Relaxed surfaces of Cu3TaTe2Se2 (Cmm2)

Miller indices refer to the conventional cell with roughly a = 8.3 Å, b = 8.4 Å, c = 5.9 Å. A slab's termination, or an adsorbate's site, needn't be the most stable one. Unless it was free, the lattice is the bulk crystal's, which may come from another functional.

A (010) slab (15 Cu, 10 Se, 5 Ta and 10 Te atoms), relaxed in r2SCAN+rVV10 with the first 12 atoms held:
40
Lattice="5.6704 0 0 0 7.9906 0 0 0 35.2741" pbc="T T F"
Se 4.281 3.995 15.546
Cu 2.917 1.998 15.6
Cu 2.917 5.993 15.6
Se 4.281 0 15.653
Cu 0.012 0 17.637
Ta 2.872 0 17.637
Te 1.36 2.163 17.637
Te 1.36 5.827 17.637
Se 4.281 0 19.621
Cu 2.917 1.998 19.674
Se 4.281 3.995 19.728
Cu 2.917 5.993 19.674
Se 4.323 7.927 7.348
Cu 3.082 6.013 7.676
Ta 2.901 0.013 9.347
Te 1.412 2.15 9.265
Te 1.356 5.769 9.424
Cu 0.039 7.977 9.353
Se 4.299 0.029 11.355
Cu 2.87 2.013 11.402
Se 4.3 3.993 11.536
Cu 2.941 6.012 11.453
Te 1.38 1.829 13.513
Cu 0.024 3.997 13.545
Ta 2.894 3.994 13.528
Te 1.383 6.167 13.518
Cu 0.024 3.997 21.729
Ta 2.894 3.994 21.746
Te 1.38 1.829 21.761
Te 1.383 6.167 21.756
Se 4.3 3.993 23.738
Cu 2.941 6.012 23.822
Se 4.299 0.029 23.92
Cu 2.87 2.013 23.872
Te 1.356 5.769 25.85
Ta 2.901 0.013 25.927
Cu 0.039 7.977 25.921
Te 1.412 2.15 26.009
Cu 3.082 6.013 27.598
Se 4.323 7.927 27.926
